Relaxed crystal structures

CdGa2SnAs4 (I-42m), relaxed in PBEsol:
{"group": "I-42m", "cell": {"a": 5.86, "c": 11.747}, "sites": [["Cd", "2a", 0, 0, 0], ["Ga", "4d", 0, 0.5, 0.25], ["Sn", "2b", 0, 0, 0.5], ["As", "8i", 0.249, 0.249, 0.1343]]}

Ti8Sn (I4/mmm), relaxed in r2SCAN+rVV10:
{"group": "I4/mmm", "cell": {"a": 8.964, "c": 3.934}, "sites": [["Ti", "8h", 0.3296, 0.3296, 0], ["Ti", "8i", 0.3372, 0, 0], ["Sn", "2a", 0, 0, 0]]}

Ti8Sn (Cmcm), relaxed in r2SCAN+rVV10:
{"group": "Cmcm", "cell": {"a": 9.059, "b": 14.788, "c": 4.725}, "sites": [["Sn", "4c", 0, 0.1026, 0.25], ["Ti", "4c", 0, 0.4382, 0.25], ["Ti", "4c", 0, 0.7735, 0.25], ["Ti", "8g", 0.3381, 0.1082, 0.25], ["Ti", "8g", 0.3228, 0.4328, 0.25], ["Ti", "8g", 0.3353, 0.7702, 0.25]]}

LuCoIn4Sn (P4/mmm), relaxed in r2SCAN+rVV10:
{"group": "P4/mmm", "cell": {"a": 4.466, "c": 7.581}, "sites": [["Lu", "1a", 0, 0, 0], ["Co", "1b", 0, 0, 0.5], ["In", "4i", 0, 0.5, 0.3091], ["Sn", "1c", 0.5, 0.5, 0]]}

Li4Pd2Sn (P1), relaxed in r2SCAN+rVV10:
{"group": "P1", "cell": {"a": 4.887, "b": 5.697, "c": 8.128, "alpha": 89.65, "beta": 85.16, "gamma": 73.23}, "sites": [["Li", "1a", 0, 0, 0], ["Li", "1a", 0.0087, 0.4548, 0.9915], ["Li", "1a", 0.1317, 0.6942, 0.6926], ["Li", "1a", 0.2717, 0.403, 0.3766], ["Li", "1a", 0.5299, 0.8509, 0.852], ["Li", "1a", 0.681, 0.0693, 0.5416], ["Li", "1a", 0.7116, 0.5318, 0.5305], ["Li", "1a", 0.8211, 0.7661, 0.2472], ["Pd", "1a", 0.1256, 0.197, 0.6893], ["Pd", "1a", 0.4216, 0.6208, 0.1144], ["Pd", "1a", 0.4318, 0.1191, 0.1162], ["Pd", "1a", 0.8372, 0.2706, 0.2661], ["Sn", "1a", 0.2451, 0.9165, 0.3951], ["Sn", "1a", 0.5672, 0.3343, 0.8341]]}

Li4Pd2Sn (R-3m), relaxed in r2SCAN+rVV10:
{"group": "R-3m", "cell": {"a": 4.43, "c": 19.217}, "sites": [["Sn", "3a", 0, 0, 0], ["Li", "6c", 0, 0, 0.1424], ["Pd", "6c", 0, 0, 0.2825], ["Li", "6c", 0, 0, 0.4191]]}
